Relaxed point defects in CSAl2 (Pna21)

Each is one defect in a periodic cell, named by the atoms that it adds and removes. Nearby atoms may have rearranged, and its site needn't be the most stable one. Unless it was free, the lattice is the bulk crystal's, which may come from another functional.

One interstitial C atom (Al32C17S16, charge +4), loosely relaxed in r2SCAN:
65
Lattice="-6.0145 -7.0808 5.7278 6.0145 -7.0808 5.7278 -6.0145 7.0808 5.7278" pbc="T T T"
Al 0.722 -2.368 2.371
Al -2.298 -1.158 2.401
C -0.442 -0.907 2.861
Al -3.478 3.892 4.701
Al -3.393 -2.766 4.79
Al -0.325 -0.613 4.768
Al -4.147 -5.989 4.859
Al -0.273 -4.666 5.099
Al 2.422 -5.962 5.255
Al -3.692 1.083 5.279
C -5.743 -6.21 5.747
C -2.571 -4.514 5.735
S 0.482 -2.644 5.749
C -5.552 0.882 5.749
S -5.486 4.427 5.734
C 0.557 -6.241 5.754
C -2.228 -5.763 5.844
C 3.428 -4.4 5.75
S -5.478 -2.71 5.751
S -2.48 -0.924 5.763
C -2.556 2.609 5.753
Al 0.415 -6.484 7.7
Al -5.738 -6.446 7.68
Al 3.347 -4.186 7.67
Al -5.65 0.603 7.661
Al -2.674 2.916 7.673
Al 0.682 -9.508 8.127
Al -2.638 -4.232 8.052
Al -5.322 -2.441 8.112
Al 0.69 -2.374 8.132
Al -8.282 -1.197 8.122
Al -2.313 -1.146 8.135
Al -2.289 -8.211 8.391
C 2.565 -9.758 8.609
C -3.444 -9.723 8.602
C -0.406 -7.976 8.625
S 2.546 -6.218 8.622
S -6.516 -4.424 8.596
S -0.451 -4.449 8.591
C -3.465 -2.638 8.634
C -6.43 -0.915 8.587
C -0.456 -0.898 8.606
S -3.484 0.875 8.604
S -6.494 2.655 8.585
S -3.551 -6.22 8.652
Al -3.332 -9.981 10.541
Al -6.107 -0.662 10.456
Al -0.427 -0.692 10.533
Al -0.292 -7.714 10.556
Al -3.364 -2.914 10.58
Al -0.772 -11.741 10.953
Al -3.714 -5.945 11.03
Al -6.712 -4.699 10.959
Al -0.683 -4.71 11.005
S -2.489 -7.98 11.472
C -5.581 -6.198 11.45
C -2.552 -4.439 11.456
S -5.553 -2.665 11.483
S -2.529 -0.927 11.493
S -8.4 -0.329 11.566
Al -5.765 -6.466 13.353
Al -2.668 -4.155 13.369
S -3.511 -6.217 14.223
C -3.457 -9.733 14.329
S -6.511 -4.431 14.328

One interstitial C atom (Al32C17S16, charge -2), loosely relaxed in r2SCAN:
65
Lattice="-6.0145 -7.0808 5.7278 6.0145 -7.0808 5.7278 -6.0145 7.0808 5.7278" pbc="T T T"
Al -2.301 -1.137 2.333
Al 0.687 -2.388 2.383
C -0.447 -0.855 2.802
Al -0.331 -0.563 4.718
Al -3.355 -2.905 4.754
Al -3.765 -5.932 5.16
Al 2.253 -5.874 5.201
Al -3.702 1.116 5.279
S 0.626 -2.477 5.514
C -2.68 -4.454 5.635
C -5.607 -6.164 5.705
C 3.435 -4.396 5.701
S -5.543 -2.635 5.735
S -2.456 -0.941 5.745
C -2.596 2.661 5.701
S -5.539 4.467 5.721
C 0.421 -6.131 5.827
Al -0.716 -4.495 5.838
C -5.551 0.855 5.785
Al -5.682 -6.424 7.623
Al 3.304 -4.162 7.63
Al -2.763 -4.135 7.567
Al -2.726 2.905 7.64
Al 0.394 -6.548 7.734
C -0.823 -3.611 7.681
Al -5.659 0.675 7.722
Al 0.672 -2.337 7.948
Al -1.958 -1.725 8.035
Al 0.688 -9.513 8.093
Al -2.296 -8.217 8.068
Al -5.362 -2.328 8.133
Al -8.351 -1.129 8.1
C -3.437 -9.699 8.529
S -6.521 2.705 8.539
C 2.552 -9.702 8.563
C -0.444 -8.049 8.612
S -3.491 -6.184 8.563
S 2.58 -6.235 8.608
S -6.544 -4.391 8.561
C -3.552 -2.685 8.622
C -6.505 -0.834 8.626
C -0.374 -0.791 8.586
S -3.533 0.948 8.61
S -0.347 -4.78 8.944
Al -3.293 -9.948 10.448
Al -0.332 -7.699 10.531
Al -9.424 -2.922 10.476
Al -3.377 -2.904 10.532
Al -0.358 -0.589 10.489
Al -6.398 -0.512 10.548
Al -3.713 -5.892 10.949
Al -6.744 -4.631 10.937
Al -0.716 -11.741 10.955
Al -0.708 -4.697 11.144
S -2.496 -7.919 11.433
C -5.592 -6.121 11.403
S -5.562 -2.612 11.449
S -8.565 -0.868 11.424
S -2.541 -0.856 11.423
C -2.599 -4.402 11.494
Al -5.715 -6.392 13.336
Al -2.661 -4.153 13.416
C -3.491 -9.724 14.27
S -3.529 -6.191 14.264
S -6.527 -4.404 14.298

One interstitial C atom (Al32C17S16, charge -4), loosely relaxed in r2SCAN:
65
Lattice="-6.0145 -7.0808 5.7278 6.0145 -7.0808 5.7278 -6.0145 7.0808 5.7278" pbc="T T T"
Al -2.322 -1.066 2.332
Al 0.696 -2.397 2.406
C -0.47 -0.901 2.881
Al -3.406 -2.67 4.656
Al -0.292 -0.644 4.825
Al 2.356 -5.936 5.194
Al -3.698 1.108 5.196
Al -1.008 -5.047 5.444
Al -3.504 -5.849 5.565
C -2.636 -4.038 5.574
C 0.529 -6.264 5.657
C 3.5 -4.425 5.66
S -5.544 -2.622 5.722
S 0.544 -2.638 5.706
S -2.505 -0.814 5.731
C -5.559 0.881 5.716
C -2.572 2.577 5.721
S -5.483 4.403 5.75
C -5.482 -6.184 5.798
C -2.097 -6.19 6.89
Al -0.221 -6.462 7.487
Al -2.606 -4.32 7.55
Al 3.315 -4.22 7.592
Al -5.661 0.638 7.647
Al -2.674 2.996 7.623
Al -5.658 -6.448 7.742
Al -2.349 -7.949 7.928
Al 0.685 -9.404 8.052
Al -5.253 -2.422 8.08
Al 0.715 -2.401 8.053
Al -2.274 -1.206 8.106
Al -8.3 -1.168 8.19
C -3.424 -9.621 8.54
C 2.54 -9.638 8.469
C -6.393 -0.917 8.54
C -0.474 -8.018 8.633
S 2.527 -6.192 8.567
S -6.544 -4.406 8.595
C -3.394 -2.73 8.566
C -0.416 -0.905 8.635
S -3.459 0.893 8.555
S -6.498 2.636 8.602
S -0.398 -4.341 8.688
S -3.743 -6.175 8.971
Al -9.333 -3.068 10.394
Al -3.31 -9.937 10.483
Al -0.37 -7.698 10.512
Al -3.288 -2.978 10.498
Al -6.323 -0.695 10.476
Al -0.229 -0.633 10.565
Al -0.625 -11.771 10.986
Al -6.726 -4.718 10.994
Al -0.682 -4.682 10.996
Al -3.754 -5.936 11.16
S -8.445 -1.259 11.158
S -5.462 -2.718 11.418
S -2.439 -0.885 11.404
S -2.496 -7.953 11.527
C -2.537 -4.442 11.524
C -5.631 -6.197 11.576
Al -2.638 -4.146 13.446
Al -5.688 -6.437 13.479
C -3.452 -9.784 14.22
S -6.498 -4.395 14.333
S -3.485 -6.187 14.363

One interstitial C atom (Al32C17S16, charge +1, atomic moments summing to 0.5 μB), loosely relaxed in r2SCAN:
65
Lattice="-6.0145 -7.0808 5.7278 6.0145 -7.0808 5.7278 -6.0145 7.0808 5.7278" pbc="T T T"
Al 0.692 -2.361 2.362
Al -2.291 -1.126 2.396
C -0.436 -0.88 2.919
Al -3.337 -2.95 4.781
Al -0.37 -0.639 4.854
Al 2.278 -5.923 5.219
Al -0.643 -4.68 5.228
Al -3.72 1.147 5.22
Al -3.355 -6.061 5.252
C 0.441 -6.208 5.722
C -2.497 -4.424 5.738
C 3.285 -4.352 5.721
S -5.534 -2.697 5.712
S 0.458 -2.645 5.712
S -2.564 -0.891 5.698
C -5.57 0.893 5.724
C -2.583 2.641 5.713
S -5.524 4.472 5.701
C -5.074 -6.288 6.156
Al 3.292 -4.165 7.649
Al -5.68 0.626 7.649
Al -2.723 2.918 7.631
Al 0.336 -6.462 7.652
Al -2.642 -4.175 7.669
Al -2.363 -1.173 8.026
Al 0.738 -9.46 8.088
Al -2.268 -8.25 8.13
Al -5.525 -6.391 8.054
Al -5.322 -2.408 8.101
Al 0.704 -2.434 8.055
Al -8.313 -1.16 8.104
C -0.489 -0.963 8.442
C -3.466 -9.712 8.569
C 2.59 -9.726 8.594
C -0.412 -7.985 8.597
S 2.514 -6.196 8.571
S -6.538 -4.399 8.599
S -0.469 -4.43 8.593
C -3.462 -2.674 8.582
C -6.447 -0.897 8.576
S -3.497 0.878 8.58
S -6.49 2.664 8.582
S -3.354 -6.196 8.721
Al -0.509 -0.8 10.329
Al -3.444 -9.919 10.504
Al -0.314 -7.71 10.521
Al -9.358 -2.926 10.5
Al -3.338 -2.936 10.517
Al -6.278 -0.659 10.5
Al -0.966 -11.514 10.799
C -0.051 -13.196 11.042
Al -3.672 -5.935 11.046
Al -6.722 -4.673 10.992
Al -0.693 -4.69 10.974
S -5.48 -2.674 11.445
S -2.504 -7.963 11.474
C -5.566 -6.18 11.455
C -2.542 -4.42 11.483
S -8.394 -0.983 11.464
S -2.531 -0.878 11.455
Al -5.711 -6.464 13.382
Al -2.651 -4.157 13.4
S -6.533 -4.384 14.245
C -3.459 -9.722 14.315
S -3.517 -6.218 14.359

One interstitial C atom (Al32C17S16, charge +3, atomic moments summing to 0.6 μB), loosely relaxed in r2SCAN:
65
Lattice="-6.0145 -7.0808 5.7278 6.0145 -7.0808 5.7278 -6.0145 7.0808 5.7278" pbc="T T T"
Al 0.716 -2.376 2.379
Al -2.305 -1.158 2.393
C -0.447 -0.908 2.864
Al -3.453 3.939 4.72
Al -3.416 -2.812 4.78
Al -0.333 -0.622 4.777
Al -4.033 -5.986 4.963
Al -0.32 -4.69 5.144
Al 2.435 -5.962 5.235
Al -3.7 1.091 5.269
C 0.586 -6.258 5.741
C -5.711 -6.205 5.74
C -2.685 -4.525 5.655
C 3.44 -4.4 5.742
S -5.502 -2.69 5.745
S 0.485 -2.661 5.749
S -2.494 -0.929 5.748
C -5.56 0.879 5.75
C -2.557 2.611 5.748
S -5.488 4.429 5.738
C -2.056 -5.628 6.112
Al -5.733 -6.45 7.674
Al 0.396 -6.477 7.687
Al 3.348 -4.184 7.667
Al -5.661 0.6 7.667
Al -2.676 2.912 7.67
Al -2.625 -4.266 7.951
Al 0.679 -9.492 8.115
Al -5.318 -2.441 8.112
Al 0.694 -2.376 8.131
Al -8.29 -1.185 8.121
Al -2.31 -1.167 8.119
Al -2.301 -8.203 8.252
C -3.443 -9.722 8.591
C 2.556 -9.747 8.597
C -0.425 -7.969 8.612
S 2.541 -6.214 8.614
S -6.518 -4.43 8.598
S -0.444 -4.439 8.607
C -3.452 -2.674 8.603
C -6.435 -0.919 8.595
C -0.457 -0.901 8.602
S -3.483 0.866 8.592
S -6.507 2.647 8.607
S -3.559 -6.224 8.667
Al -3.318 -9.975 10.526
Al -0.318 -7.709 10.542
Al -6.199 -0.66 10.485
Al -0.406 -0.676 10.528
Al -3.355 -2.927 10.554
Al -0.75 -11.743 10.956
Al -3.715 -5.951 11.032
Al -6.711 -4.702 10.965
Al -0.687 -4.707 11.01
S -2.498 -7.977 11.48
C -5.584 -6.205 11.46
C -2.556 -4.442 11.463
S -5.549 -2.671 11.47
S -2.518 -0.931 11.476
S -8.41 -0.346 11.574
Al -5.75 -6.462 13.371
Al -2.682 -4.159 13.378
C -3.453 -9.732 14.33
S -3.512 -6.215 14.254
S -6.515 -4.425 14.325

One interstitial C atom (Al32C17S16, charge -1, atomic moments summing to 0.6 μB), relaxed in r2SCAN:
65
Lattice="-6.0145 -7.0808 5.7278 6.0145 -7.0808 5.7278 -6.0145 7.0808 5.7278" pbc="T T T"
Al -2.304 -1.137 2.338
Al 0.685 -2.392 2.39
C -0.449 -0.862 2.825
Al -3.371 -2.902 4.737
Al -0.33 -0.568 4.74
Al -3.776 -5.951 5.149
Al 2.256 -5.879 5.196
Al -3.692 1.124 5.285
C -2.703 -4.457 5.62
S 0.607 -2.511 5.588
C -5.61 -6.167 5.717
C 3.433 -4.404 5.708
S -5.541 -2.632 5.733
S -2.466 -0.939 5.737
C -2.584 2.662 5.711
S -5.527 4.47 5.728
C 0.416 -6.138 5.807
Al -0.747 -4.533 5.769
C -5.552 0.872 5.766
Al -2.853 -4.164 7.531
Al -5.691 -6.431 7.635
Al 3.308 -4.161 7.635
C -0.846 -3.63 7.645
Al 0.4 -6.573 7.702
Al -5.659 0.674 7.712
Al -2.724 2.904 7.651
Al 0.697 -2.269 7.992
Al -1.997 -1.635 8.011
Al 0.683 -9.512 8.09
Al -2.302 -8.224 8.073
Al -5.35 -2.339 8.122
Al -8.337 -1.13 8.097
C -3.445 -9.703 8.549
C 2.55 -9.704 8.551
C -0.45 -8.04 8.613
S -3.491 -6.187 8.569
S 2.563 -6.225 8.611
S -6.535 -4.391 8.566
C -3.52 -2.689 8.61
C -6.487 -0.845 8.614
C -0.388 -0.778 8.601
S -3.526 0.928 8.6
S -6.522 2.701 8.559
S -0.315 -4.716 8.874
Al -3.296 -9.956 10.466
Al -0.333 -7.7 10.534
Al -9.397 -2.912 10.493
Al -3.364 -2.905 10.533
Al -0.369 -0.587 10.509
Al -6.388 -0.532 10.537
Al -6.734 -4.635 10.944
Al -0.719 -11.744 10.963
Al -3.707 -5.901 10.957
Al -0.679 -4.664 11.161
S -2.5 -7.927 11.437
C -5.584 -6.127 11.416
S -5.547 -2.618 11.442
S -8.557 -0.867 11.427
S -2.544 -0.86 11.424
C -2.576 -4.409 11.475
Al -5.711 -6.376 13.349
Al -2.656 -4.155 13.408
C -3.482 -9.72 14.285
S -3.522 -6.195 14.262
S -6.529 -4.4 14.307

One interstitial Al atom (Al33C16S16, charge +3), loosely relaxed in r2SCAN:
65
Lattice="-6.0145 -7.0808 5.7278 6.0145 -7.0808 5.7278 -6.0145 7.0808 5.7278" pbc="T T T"
Al 0.712 -2.378 2.345
Al -2.273 -1.2 2.384
C -0.422 -0.893 2.847
Al -3.337 -2.937 4.831
Al -0.323 -0.602 4.767
Al -3.834 -5.935 5.11
Al -0.585 -4.498 5.07
Al 2.263 -5.949 5.273
Al -3.693 1.104 5.303
C -5.626 -6.181 5.707
C 3.398 -4.451 5.741
S -5.517 -2.683 5.703
S 0.505 -2.61 5.725
S -2.497 -0.928 5.743
C -5.57 0.891 5.717
C -2.565 2.62 5.744
S -5.526 4.427 5.704
C 0.297 -6.17 5.823
C -2.486 -4.567 5.789
Al -1.555 -6.154 6.694
Al -5.716 -6.445 7.627
Al -5.693 0.614 7.638
Al -2.734 -4.052 7.727
Al 3.364 -4.142 7.655
Al -2.69 2.881 7.668
Al 0.622 -6.455 7.828
Al 0.69 -9.5 8.102
Al -5.348 -2.392 8.09
Al 0.687 -2.367 8.116
Al -8.341 -1.151 8.111
Al -2.324 -1.107 8.124
Al -2.322 -8.331 8.232
C -0.45 -7.91 8.545
S -3.458 -6.202 8.527
S -6.507 2.676 8.535
C -3.473 -9.781 8.614
C 2.559 -9.754 8.627
S 2.652 -6.205 8.648
S -6.498 -4.412 8.582
S -0.498 -4.449 8.575
C -3.492 -2.581 8.62
C -6.477 -0.888 8.57
C -0.462 -0.878 8.587
S -3.552 0.883 8.631
Al -3.351 -10.003 10.542
Al -0.338 -7.702 10.535
Al -9.414 -3.028 10.491
Al -3.354 -2.902 10.54
Al -6.311 -0.7 10.472
Al -0.371 -0.629 10.511
Al -0.757 -11.774 10.95
Al -3.697 -5.931 10.998
Al -6.718 -4.686 10.961
Al -0.702 -4.686 10.988
S -2.506 -7.971 11.439
C -5.566 -6.178 11.434
C -2.566 -4.425 11.445
S -5.529 -2.652 11.466
S -8.553 -0.87 11.451
S -2.561 -0.878 11.477
Al -5.712 -6.446 13.363
Al -2.706 -4.169 13.367
C -3.466 -9.733 14.322
S -3.516 -6.197 14.287
S -6.533 -4.412 14.313

One interstitial Al atom (Al33C16S16, charge +2, atomic moments summing to 0.4 μB), loosely relaxed in r2SCAN:
65
Lattice="-6.0145 -7.0808 5.7278 6.0145 -7.0808 5.7278 -6.0145 7.0808 5.7278" pbc="T T T"
Al 0.736 -2.347 2.346
Al -2.291 -1.184 2.387
C -0.438 -0.891 2.852
Al -3.33 -2.928 4.823
Al -0.331 -0.597 4.771
Al -0.563 -4.466 5.039
Al -3.857 -5.919 5.1
Al 2.262 -5.944 5.258
Al -3.697 1.114 5.282
C -5.637 -6.184 5.724
C 3.393 -4.442 5.732
S -5.501 -2.711 5.741
S 0.517 -2.596 5.727
S -2.503 -0.921 5.743
C -5.566 0.885 5.724
C -2.572 2.631 5.741
S -5.525 4.432 5.719
C 0.318 -6.163 5.768
C -2.497 -4.537 5.753
Al -1.57 -6.135 6.52
Al -5.674 0.607 7.641
Al -5.716 -6.436 7.654
Al 3.335 -4.16 7.652
Al -2.684 2.918 7.666
Al 0.473 -6.463 7.832
Al -2.705 -4.12 7.755
Al 0.713 -9.521 8.143
Al -5.331 -2.418 8.1
Al 0.684 -2.375 8.14
Al -8.331 -1.163 8.106
Al -2.321 -1.126 8.125
Al -2.289 -8.232 8.207
S -6.484 2.68 8.515
C 2.584 -9.765 8.623
C -3.441 -9.724 8.602
C -0.4 -8.006 8.631
S -3.546 -6.185 8.598
S 2.582 -6.21 8.623
S -6.525 -4.412 8.592
S -0.477 -4.399 8.607
C -3.473 -2.611 8.615
C -6.462 -0.904 8.563
C -0.463 -0.882 8.599
S -3.53 0.887 8.612
Al -3.331 -9.98 10.526
Al -9.408 -3.01 10.483
Al -3.347 -2.913 10.538
Al -6.288 -0.711 10.461
Al -0.376 -0.633 10.524
Al -0.311 -7.738 10.562
Al -0.762 -11.776 10.959
Al -3.721 -5.931 10.988
Al -6.725 -4.685 10.97
Al -0.699 -4.693 10.979
C -2.565 -4.437 11.448
S -8.573 -0.908 11.426
S -2.499 -7.965 11.457
C -5.584 -6.179 11.457
S -5.519 -2.66 11.477
S -2.565 -0.881 11.475
Al -5.723 -6.45 13.377
Al -2.688 -4.176 13.366
C -3.465 -9.736 14.311
S -3.513 -6.202 14.289
S -6.53 -4.432 14.323

S in place of one Al atom (Al31C16S17, charge +3), loosely relaxed in r2SCAN:
64
Lattice="-6.0145 -7.0808 5.7278 6.0145 -7.0808 5.7278 -6.0145 7.0808 5.7278" pbc="T T T"
Al 0.762 -2.462 2.297
Al -2.395 -1.067 2.293
C -0.361 -0.729 2.721
Al -3.321 -2.9 4.774
Al -0.312 -0.6 4.839
Al 2.286 -5.92 5.205
Al -0.697 -4.681 5.231
Al -3.615 -5.965 5.266
Al -3.699 1.147 5.253
C 0.437 -6.18 5.712
C -2.569 -4.422 5.719
C 3.438 -4.438 5.72
S -5.5 -2.678 5.725
S 0.488 -2.63 5.681
S -2.475 -0.879 5.684
C -5.562 0.881 5.722
C -2.556 2.651 5.739
S -5.514 4.398 5.724
C -5.594 -6.281 5.952
S -5.681 -6.514 7.623
Al 0.313 -6.444 7.636
Al 3.291 -4.186 7.637
Al -2.664 -4.115 7.632
Al -5.683 0.628 7.647
Al -2.667 2.89 7.672
Al 0.711 -9.46 8.106
Al -2.286 -8.27 8.078
Al -5.282 -2.354 8.083
Al 0.7 -2.4 8.107
Al -8.32 -1.15 8.102
Al -2.301 -1.125 8.107
C -3.437 -9.734 8.595
C 2.598 -9.696 8.574
C -0.448 -7.96 8.585
S -3.568 -6.205 8.576
S 2.508 -6.188 8.59
S -6.524 -4.459 8.583
S -0.517 -4.428 8.578
C -3.439 -2.63 8.584
C -6.461 -0.895 8.588
C -0.43 -0.886 8.627
S -3.503 0.881 8.576
S -6.514 2.712 8.583
Al -3.334 -9.976 10.525
Al -0.334 -7.707 10.517
Al -9.329 -2.923 10.514
Al -3.35 -2.932 10.506
Al -6.332 -0.628 10.514
Al -0.389 -0.75 10.557
Al -0.725 -11.694 11
Al -3.701 -5.943 11.031
Al -6.708 -4.673 11.023
Al -0.705 -4.721 10.954
C -2.561 -4.438 11.445
S -2.525 -0.872 11.437
S -2.512 -7.957 11.452
C -5.565 -6.176 11.474
S -5.517 -2.659 11.451
S -8.535 -0.889 11.455
Al -5.679 -6.449 13.412
Al -2.671 -4.157 13.377
C -3.443 -9.737 14.316
S -3.523 -6.191 14.367
S -6.474 -4.44 14.379

S in place of one Al atom (Al31C16S17, charge +1), loosely relaxed in r2SCAN:
64
Lattice="-6.0145 -7.0808 5.7278 6.0145 -7.0808 5.7278 -6.0145 7.0808 5.7278" pbc="T T T"
Al 0.705 -2.43 2.378
Al -2.317 -1.158 2.383
C -0.454 -0.963 2.867
Al -3.338 -2.905 4.761
Al -0.314 -0.65 4.788
Al -3.704 -5.932 5.24
Al -3.715 1.154 5.228
Al 2.316 -5.907 5.272
Al -0.708 -4.665 5.259
S -5.505 -2.624 5.577
C -5.56 -6.2 5.731
C 0.446 -6.163 5.73
C -2.582 -4.409 5.732
C 3.465 -4.424 5.736
S 0.509 -2.666 5.729
S -2.516 -0.878 5.728
C -5.585 0.908 5.715
C -2.577 2.641 5.746
S -5.508 4.42 5.719
Al -2.76 -4.159 7.649
Al -5.595 0.708 7.639
Al -5.727 -6.508 7.659
Al 0.293 -6.438 7.658
Al 3.338 -4.221 7.674
Al -2.651 2.938 7.658
Al 0.682 -9.478 8.133
Al -2.321 -8.217 8.094
Al 0.715 -2.394 8.097
Al -8.273 -1.214 8.071
Al -2.282 -1.007 8.081
S -5.255 -2.305 8.16
C -3.444 -9.72 8.595
C 2.558 -9.741 8.561
C -0.468 -7.965 8.566
S -3.533 -6.179 8.585
S 2.43 -6.222 8.588
S -0.577 -4.372 8.581
C -3.58 -2.485 8.579
C -6.26 -0.942 8.579
C -0.429 -0.895 8.597
S -3.487 0.926 8.609
S -6.522 2.623 8.592
S -6.685 -4.712 8.673
Al -3.319 -9.988 10.527
Al -0.332 -7.689 10.488
Al -9.34 -2.928 10.518
Al -0.31 -0.634 10.525
Al -3.397 -2.845 10.607
Al -6.288 -0.643 10.602
Al -0.684 -11.767 10.995
Al -3.715 -5.93 10.961
Al -6.748 -4.768 10.962
Al -0.706 -4.659 10.956
C -2.581 -4.405 11.415
S -8.494 -0.879 11.406
S -2.511 -0.861 11.445
S -2.48 -7.956 11.463
C -5.556 -6.222 11.472
S -5.546 -2.678 11.455
Al -5.645 -6.463 13.393
Al -2.681 -4.172 13.363
C -3.43 -9.75 14.315
S -3.418 -6.241 14.313
S -6.489 -4.439 14.318

S in place of one Al atom (Al31C16S17, charge +2, atomic moments summing to 0.7 μB), loosely relaxed in r2SCAN:
64
Lattice="-6.0145 -7.0808 5.7278 6.0145 -7.0808 5.7278 -6.0145 7.0808 5.7278" pbc="T T T"
Al 0.704 -2.408 2.375
Al -2.315 -1.154 2.385
C -0.454 -0.925 2.867
Al -3.32 -2.907 4.772
Al -0.313 -0.647 4.793
Al -3.706 -5.939 5.233
Al -3.71 1.157 5.227
Al 2.314 -5.918 5.269
Al -0.705 -4.676 5.257
C -5.562 -6.205 5.723
C 0.444 -6.181 5.727
C -2.58 -4.42 5.728
C 3.461 -4.429 5.731
S 0.506 -2.67 5.721
S -5.504 -2.621 5.664
S -2.521 -0.88 5.726
C -5.581 0.915 5.715
C -2.569 2.643 5.736
S -5.51 4.422 5.723
Al -5.698 -6.492 7.649
Al -2.738 -4.195 7.642
Al -5.591 0.709 7.63
Al 0.309 -6.44 7.665
Al 3.33 -4.199 7.66
Al -2.654 2.939 7.653
Al 0.69 -9.48 8.133
Al -2.311 -8.224 8.099
Al 0.702 -2.399 8.09
S -5.256 -2.296 8.131
Al -8.315 -1.2 8.056
Al -2.301 -1.013 8.059
C -3.446 -9.72 8.59
C 2.559 -9.74 8.576
C -0.452 -7.969 8.583
S -3.523 -6.182 8.59
S 2.473 -6.206 8.587
S -6.593 -4.568 8.64
S -0.571 -4.378 8.582
C -3.622 -2.53 8.566
C -6.271 -0.988 8.567
C -0.452 -0.907 8.593
S -3.494 0.912 8.606
S -6.523 2.616 8.593
Al -3.325 -9.995 10.52
Al -0.339 -7.674 10.503
Al -9.347 -2.923 10.521
Al -0.32 -0.644 10.524
Al -3.404 -2.858 10.622
Al -6.3 -0.665 10.619
Al -0.699 -11.793 10.982
Al -3.715 -5.931 10.968
Al -6.734 -4.742 10.983
Al -0.706 -4.652 10.961
C -2.581 -4.408 11.423
S -8.495 -0.883 11.41
S -2.518 -0.875 11.44
S -2.485 -7.958 11.459
C -5.562 -6.213 11.469
S -5.545 -2.681 11.467
Al -5.664 -6.466 13.392
Al -2.684 -4.175 13.371
C -3.44 -9.745 14.316
S -3.431 -6.244 14.31
S -6.488 -4.43 14.327

C in place of one S atom (Al32C17S15, charge -1, atomic moments summing to 0.5 μB), loosely relaxed in r2SCAN:
64
Lattice="-6.0145 -7.0808 5.7278 6.0145 -7.0808 5.7278 -6.0145 7.0808 5.7278" pbc="T T T"
Al 0.69 -2.393 2.395
Al -2.322 -1.145 2.354
C -0.458 -0.887 2.863
Al -3.368 -2.916 4.737
Al -0.357 -0.574 4.793
Al -3.691 -5.954 5.24
Al -0.703 -4.746 5.226
Al 2.322 -5.926 5.251
Al -3.675 1.181 5.253
C -5.566 -6.2 5.72
C 0.465 -6.233 5.721
C -2.569 -4.426 5.707
C 3.463 -4.42 5.729
S -5.517 -2.659 5.692
S 0.49 -2.659 5.719
S -2.528 -0.883 5.714
C -5.578 0.912 5.72
C -2.512 2.683 5.735
S -5.526 4.423 5.731
Al 0.331 -6.451 7.651
Al -5.697 -6.444 7.656
Al -2.694 -4.16 7.651
Al 3.355 -4.165 7.665
Al -5.685 0.604 7.669
Al -2.666 2.92 7.665
Al 0.672 -9.475 7.766
Al -2.308 -8.23 8.093
Al -5.331 -2.424 8.071
Al 0.698 -2.394 8.095
Al -8.301 -1.15 8.144
Al -2.328 -1.162 8.121
C 2.523 -9.72 8.528
C -0.435 -7.99 8.545
C -3.457 -9.725 8.6
S -3.509 -6.199 8.581
S 2.511 -6.186 8.596
S -6.508 -4.421 8.579
S -0.51 -4.418 8.583
C -3.48 -2.654 8.593
C -6.433 -0.923 8.629
C -0.454 -0.902 8.586
S -3.507 0.885 8.584
S -6.525 2.645 8.582
Al -3.337 -9.978 10.532
Al -0.297 -7.715 10.473
Al -9.337 -2.901 10.531
Al -0.343 -0.637 10.517
Al -3.613 -2.884 10.56
Al -6.138 -0.863 10.614
Al -0.688 -11.765 10.95
Al -3.713 -5.945 10.975
Al -0.735 -4.657 10.96
Al -6.536 -4.432 11.087
C -2.624 -4.401 11.439
S -2.525 -0.875 11.439
S -2.48 -7.957 11.46
C -5.572 -6.157 11.462
C -5.49 -2.704 11.464
S -8.475 -0.906 11.452
Al -5.701 -6.451 13.384
Al -2.703 -4.17 13.371
C -3.452 -9.728 14.323
S -3.503 -6.209 14.323
S -6.517 -4.438 14.308

C in place of one Al atom (Al31C17S16, charge +1), loosely relaxed in r2SCAN:
64
Lattice="-6.0145 -7.0808 5.7278 6.0145 -7.0808 5.7278 -6.0145 7.0808 5.7278" pbc="T T T"
Al 0.706 -2.416 2.359
Al -2.326 -1.178 2.38
C -0.461 -0.949 2.851
Al -3.418 -2.921 4.768
Al -0.323 -0.669 4.777
Al -3.723 -5.942 5.235
Al -3.715 1.147 5.212
Al 2.309 -5.909 5.275
Al -0.731 -4.674 5.266
S -5.533 -2.672 5.635
C -5.576 -6.215 5.715
C 0.435 -6.17 5.731
C -2.61 -4.409 5.735
C 3.467 -4.437 5.724
S 0.506 -2.681 5.715
S -2.531 -0.893 5.719
C -5.587 0.887 5.699
C -2.566 2.63 5.713
S -5.513 4.405 5.705
Al -2.866 -4.132 7.638
Al -5.554 0.681 7.612
Al -2.628 2.949 7.628
Al -5.753 -6.467 7.655
Al 0.289 -6.429 7.669
Al 3.392 -4.225 7.665
Al -2.313 -0.988 8.047
Al -2.31 -8.21 8.095
Al 0.713 -2.405 8.082
Al -8.229 -1.258 8.055
Al 0.675 -9.494 8.161
C -4.985 -1.834 8.525
C 2.556 -9.759 8.563
C -3.44 -9.717 8.581
C -0.46 -7.962 8.569
S -3.542 -6.167 8.585
S 2.456 -6.217 8.576
S -6.554 -4.531 8.588
S -0.624 -4.354 8.571
C -3.773 -2.424 8.608
C -6.1 -1.078 8.61
C -0.458 -0.917 8.579
S -3.475 0.953 8.599
S -6.521 2.583 8.586
Al -3.313 -10.003 10.517
Al -0.302 -7.759 10.502
Al -9.343 -2.939 10.506
Al -0.328 -0.643 10.513
Al -3.448 -2.859 10.653
Al -6.283 -0.687 10.673
Al -6.742 -4.767 10.881
Al -0.718 -4.68 10.943
Al -0.669 -11.746 10.977
Al -3.721 -5.944 10.96
C -5.57 -6.23 11.444
C -2.592 -4.417 11.416
S -8.495 -0.889 11.401
S -2.529 -0.878 11.432
S -2.465 -7.969 11.473
S -5.569 -2.704 11.502
Al -5.669 -6.475 13.367
Al -2.684 -4.192 13.369
C -3.417 -9.759 14.304
S -3.404 -6.281 14.304
S -6.49 -4.461 14.299
